Relaxed surfaces of Nb3TeS3 (P63/m)

Miller indices refer to the conventional cell with roughly a = 10.1 Å, c = 3.5 Å. A slab's termination, or an adsorbate's site, needn't be the most stable one. Unless it was free, the lattice is the bulk crystal's, which may come from another functional.

A (10-10) slab (12 Nb, 12 S and 4 Te atoms), relaxed in r2SCAN+rVV10 with the first 10 atoms held:
28
Lattice="3.51 0 0 0 10.0997 0 0 0 30.5449" pbc="T T F"
Nb 0.877 6.492 12.345
Nb 2.632 8.658 12.82
Nb 0.877 2.861 13.639
S 2.632 1.129 13.817
Te 2.632 5.05 14.04
S 0.877 7.946 14.408
Nb 0.877 5.797 16.137
S 0.877 3.283 16.364
S 2.632 6.817 17.547
Nb 2.632 4.303 17.775
Nb 0.877 0.686 7.451
S 0.877 8.417 7.463
S 2.632 1.815 8.762
Nb 2.632 9.371 8.95
S 2.632 7.211 10.751
Te 0.877 10.092 11.104
S 0.877 3.908 11.348
Nb 2.632 2.171 11.53
S 2.632 2.111 19.679
Te 0.877 5.137 19.856
S 0.877 9.172 19.974
Nb 2.632 7.406 20.147
Nb 0.877 1.399 21.277
Nb 2.632 3.717 21.549
Nb 0.877 8.166 22.198
S 2.632 6.437 22.482
S 0.877 3.119 23.086
Te 2.632 0.054 23.227

A (11-20) slab (18 Nb, 18 S and 6 Te atoms), relaxed in r2SCAN+rVV10 with the first 18 atoms held:
42
Lattice="3.51 0 0 0 17.4932 0 0 0 29.9295" pbc="T T F"
Nb 0.877 16.674 11.693
Te 0.877 2.916 12.44
Te 2.632 14.578 12.44
Nb 2.632 0.819 13.187
S 0.877 11.886 13.569
Nb 2.632 4.61 13.882
S 0.877 16.902 14.207
S 0.877 6.199 14.594
Nb 0.877 14.176 14.629
S 2.632 2.547 15.336
Nb 2.632 12.064 15.301
S 2.632 9.338 15.723
Nb 0.877 4.136 16.048
S 2.632 14.354 16.36
Nb 0.877 7.927 16.743
Te 2.632 5.831 17.49
Te 0.877 11.662 17.49
Nb 2.632 9.566 18.236
Te 0.877 11.128 7.133
S 0.877 3.671 8.595
S 0.877 7.895 8.6
Nb 2.632 9.621 8.68
Nb 2.632 12.745 8.95
S 0.877 14.44 9.327
Nb 0.877 5.745 9.807
Nb 2.632 3.606 10.295
S 2.632 0.603 10.669
S 2.632 10.965 10.666
Nb 0.877 12.67 11.101
S 2.632 5.807 11.502
S 0.877 2.94 18.427
Nb 2.632 13.57 18.829
S 0.877 8.144 19.261
S 0.877 15.275 19.264
Nb 0.877 5.14 19.635
Nb 2.632 3.002 20.123
S 2.632 11.8 20.603
Nb 0.877 13.494 20.98
Nb 0.877 16.619 21.25
S 2.632 0.852 21.33
S 2.632 5.075 21.335
Te 2.632 15.112 22.796

A (21-30) slab (24 Nb, 24 S and 8 Te atoms), relaxed in r2SCAN+rVV10 with the first 33 atoms held:
56
Lattice="3.51 0 0 0 26.7212 0 0 0 30.6453" pbc="T T F"
Te 2.632 5.726 11.768
S 2.632 14.309 12.27
S 2.632 20.087 12.339
S 0.877 23.813 12.3
S 0.877 2.869 12.368
Te 0.877 11.452 12.87
Nb 2.632 9.252 13.207
Nb 0.877 21.512 13.338
Nb 0.877 4.918 13.842
S 0.877 7.674 13.942
S 2.632 26.682 14.002
Nb 2.632 2.717 14.102
Nb 2.632 12.844 14.606
Nb 0.877 25.104 14.737
Te 2.632 22.904 15.074
S 2.632 4.766 15.576
S 2.632 10.543 15.644
S 0.877 14.269 15.606
S 0.877 20.047 15.674
Te 0.877 1.909 16.176
Nb 2.632 26.43 16.513
Nb 0.877 11.969 16.643
Nb 0.877 22.096 17.147
S 0.877 24.852 17.248
S 2.632 17.138 17.308
Nb 2.632 19.895 17.408
Nb 2.632 3.3 17.912
Nb 0.877 15.56 18.043
Te 2.632 13.361 18.38
S 0.877 4.726 18.911
S 2.632 21.944 18.882
S 2.632 1 18.95
S 0.877 10.504 18.98
S 2.632 18.777 7.517
Te 2.632 15.174 8.198
Nb 0.877 17.367 8.413
S 0.877 12.431 9.192
Te 0.877 21.294 9.303
Nb 2.632 19.013 10.021
Nb 0.877 14.548 10.502
S 2.632 9.434 10.681
Nb 2.632 12.284 10.843
S 0.877 17.392 10.822
Nb 2.632 22.308 11.322
Nb 0.877 7.902 11.554
Te 0.877 19.101 19.498
Nb 0.877 2.513 19.814
Nb 2.632 16.904 19.81
Nb 0.877 12.532 20.499
S 0.877 15.319 20.554
Nb 2.632 10.475 20.705
Nb 2.632 20.498 21.29
S 2.632 12.274 22.247
S 2.632 18.161 22.312
S 0.877 21.892 22.377
Nb 0.877 19.662 23.174

A (12-30) slab (24 Nb, 24 S and 8 Te atoms), relaxed in r2SCAN+rVV10 with the first 32 atoms held:
56
Lattice="3.51 0 0 0 26.7212 0 0 0 30.9875" pbc="T T F"
Nb 0.877 0.009 11.964
Te 0.877 3.817 11.992
Nb 0.877 15.289 12.013
Nb 0.877 22.876 11.998
Nb 2.632 1.9 13.121
Nb 2.632 5.754 13.087
Nb 2.632 13.341 13.072
Te 2.632 24.813 13.094
S 0.877 7.449 13.486
S 2.632 15.791 13.68
S 2.632 10.745 14.002
S 0.877 0.707 14.389
S 0.877 22.382 14.711
S 2.632 4.003 14.905
Nb 0.877 5.698 15.304
Nb 0.877 9.552 15.27
Te 0.877 13.361 15.298
Nb 0.877 24.832 15.319
Te 2.632 7.635 16.4
Nb 2.632 11.443 16.427
Nb 2.632 15.297 16.393
Nb 2.632 22.885 16.378
S 0.877 16.992 16.792
S 2.632 25.334 16.986
S 2.632 20.288 17.308
S 0.877 10.251 17.695
S 0.877 5.204 18.017
S 2.632 13.547 18.211
Nb 0.877 7.654 18.625
Nb 0.877 15.241 18.61
Nb 0.877 19.095 18.576
Te 0.877 22.904 18.603
S 2.632 18.118 7.673
Te 0.877 21.068 8.356
Nb 0.877 17.146 9.029
Te 2.632 15.034 9.612
Nb 2.632 22.747 9.835
Nb 2.632 19.279 9.91
S 0.877 24.495 10.084
S 2.632 1.137 10.748
S 0.877 18.066 11.25
S 0.877 12.854 11.491
S 2.632 21.143 11.69
Nb 2.632 5.833 19.619
Te 2.632 17.172 19.719
Nb 2.632 20.988 19.723
Nb 2.632 24.875 19.744
S 0.877 26.579 20.23
S 2.632 8.088 20.343
S 0.877 19.788 21.001
S 0.877 14.679 21.337
S 2.632 23.092 21.568
Nb 0.877 24.807 21.804
Nb 0.877 17.145 21.988
Nb 2.632 15.318 22.945
S 2.632 17.562 23.705
